Relaxed structures: AlTe

In AlTe, a fraction x of the Te atoms was replaced by S. Every composition used one cell of 8 atoms with 4 of these sites, and the atoms and the lattice relaxed.

AlTe (Fm-3m), relaxed in r2SCAN (VASP):
{"group": "Fm-3m", "cell": {"a": 5.838}, "sites": [["Al", "4a", 0, 0, 0], ["Te", "4b", 0, 0, 0.5]]}

AlTe (Fm-3m), relaxed in LDA (GPAW):
{"group": "Fm-3m", "cell": {"a": 5.743}, "sites": [["Al", "4a", 0, 0, 0], ["Te", "4b", 0, 0, 0.5]]}

AlTe (Fm-3m), relaxed in r2SCAN-L (VASP):
{"group": "Fm-3m", "cell": {"a": 5.831}, "sites": [["Al", "4a", 0, 0, 0], ["Te", "4b", 0, 0, 0.5]]}

AlTe (Fm-3m), relaxed in HSEsol (VASP):
{"group": "Fm-3m", "cell": {"a": 5.765}, "sites": [["Al", "4a", 0, 0, 0], ["Te", "4b", 0, 0, 0.5]]}

AlTe (Fm-3m), relaxed in vdW-DF-cx (SIESTA):
{"group": "Fm-3m", "cell": {"a": 5.871}, "sites": [["Al", "4a", 0, 0, 0], ["Te", "4b", 0, 0, 0.5]]}

Al4Te3S (Pm-3m), unstable to distortion according to a learned potential, relaxed in PBEsol (VASP):
{"group": "Pm-3m", "cell": {"a": 5.663}, "sites": [["Al", "1a", 0, 0, 0], ["Al", "3c", 0, 0.5, 0.5], ["S", "1b", 0.5, 0.5, 0.5], ["Te", "3d", 0, 0, 0.5]]}

Al4Te3S (Pm-3m), unstable to distortion according to a learned potential, relaxed in r2SCAN-L (VASP):
{"group": "Pm-3m", "cell": {"a": 5.699}, "sites": [["Al", "1a", 0, 0, 0], ["Al", "3c", 0, 0.5, 0.5], ["S", "1b", 0.5, 0.5, 0.5], ["Te", "3d", 0, 0, 0.5]]}

Al2TeS (P4/mmm), relaxed in PBEsol (VASP):
{"group": "P4/mmm", "cell": {"a": 3.909, "c": 5.498}, "sites": [["Al", "1a", 0, 0, 0], ["Al", "1d", 0.5, 0.5, 0.5], ["S", "1b", 0, 0, 0.5], ["Te", "1c", 0.5, 0.5, 0]]}

Al2TeS (P4/mmm), relaxed in LDA (GPAW):
{"group": "P4/mmm", "cell": {"a": 3.88, "c": 5.455}, "sites": [["Al", "1a", 0, 0, 0], ["Al", "1d", 0.5, 0.5, 0.5], ["S", "1b", 0, 0, 0.5], ["Te", "1c", 0.5, 0.5, 0]]}

Al2TeS (P4/mmm), relaxed in r2SCAN-L (VASP):
{"group": "P4/mmm", "cell": {"a": 3.934, "c": 5.518}, "sites": [["Al", "1a", 0, 0, 0], ["Al", "1d", 0.5, 0.5, 0.5], ["S", "1b", 0, 0, 0.5], ["Te", "1c", 0.5, 0.5, 0]]}

Al2TeS (P4/mmm), relaxed in HSE06 (VASP):
{"group": "P4/mmm", "cell": {"a": 3.904, "c": 5.547}, "sites": [["Al", "1a", 0, 0, 0], ["Al", "1d", 0.5, 0.5, 0.5], ["S", "1b", 0, 0, 0.5], ["Te", "1c", 0.5, 0.5, 0]]}

Al2TeS (P4/mmm), relaxed in HSEsol (VASP):
{"group": "P4/mmm", "cell": {"a": 3.878, "c": 5.511}, "sites": [["Al", "1a", 0, 0, 0], ["Al", "1d", 0.5, 0.5, 0.5], ["S", "1b", 0, 0, 0.5], ["Te", "1c", 0.5, 0.5, 0]]}

Al2TeS (P4/mmm), relaxed in vdW-DF-cx (SIESTA):
{"group": "P4/mmm", "cell": {"a": 3.962, "c": 5.561}, "sites": [["Al", "1a", 0, 0, 0], ["Al", "1d", 0.5, 0.5, 0.5], ["S", "1b", 0, 0, 0.5], ["Te", "1c", 0.5, 0.5, 0]]}

Al4TeS3 (Pm-3m), unstable to distortion according to a learned potential, relaxed in PBEsol (VASP):
{"group": "Pm-3m", "cell": {"a": 5.345}, "sites": [["Al", "1b", 0.5, 0.5, 0.5], ["Al", "3d", 0, 0, 0.5], ["S", "3c", 0, 0.5, 0.5], ["Te", "1a", 0, 0, 0]]}

Al4TeS3 (Pm-3m), unstable to distortion according to a learned potential, relaxed in r2SCAN-L (VASP):
{"group": "Pm-3m", "cell": {"a": 5.374}, "sites": [["Al", "1b", 0.5, 0.5, 0.5], ["Al", "3d", 0, 0, 0.5], ["S", "3c", 0, 0.5, 0.5], ["Te", "1a", 0, 0, 0]]}

AlS (Fm-3m), relaxed in r2SCAN (VASP):
{"group": "Fm-3m", "cell": {"a": 5.151}, "sites": [["Al", "4a", 0, 0, 0], ["S", "4b", 0, 0, 0.5]]}

AlS (Fm-3m), relaxed in PBEsol (VASP):
{"group": "Fm-3m", "cell": {"a": 5.129}, "sites": [["Al", "4a", 0, 0, 0], ["S", "4b", 0, 0, 0.5]]}

AlS (Fm-3m), relaxed in LDA (GPAW):
{"group": "Fm-3m", "cell": {"a": 5.09}, "sites": [["Al", "4a", 0, 0, 0], ["S", "4b", 0, 0, 0.5]]}

AlS (Fm-3m), relaxed in r2SCAN-L (VASP):
{"group": "Fm-3m", "cell": {"a": 5.15}, "sites": [["Al", "4a", 0, 0, 0], ["S", "4b", 0, 0, 0.5]]}

AlS (Fm-3m), relaxed in vdW-DF-cx (SIESTA):
{"group": "Fm-3m", "cell": {"a": 5.181}, "sites": [["Al", "4a", 0, 0, 0], ["S", "4b", 0, 0, 0.5]]}
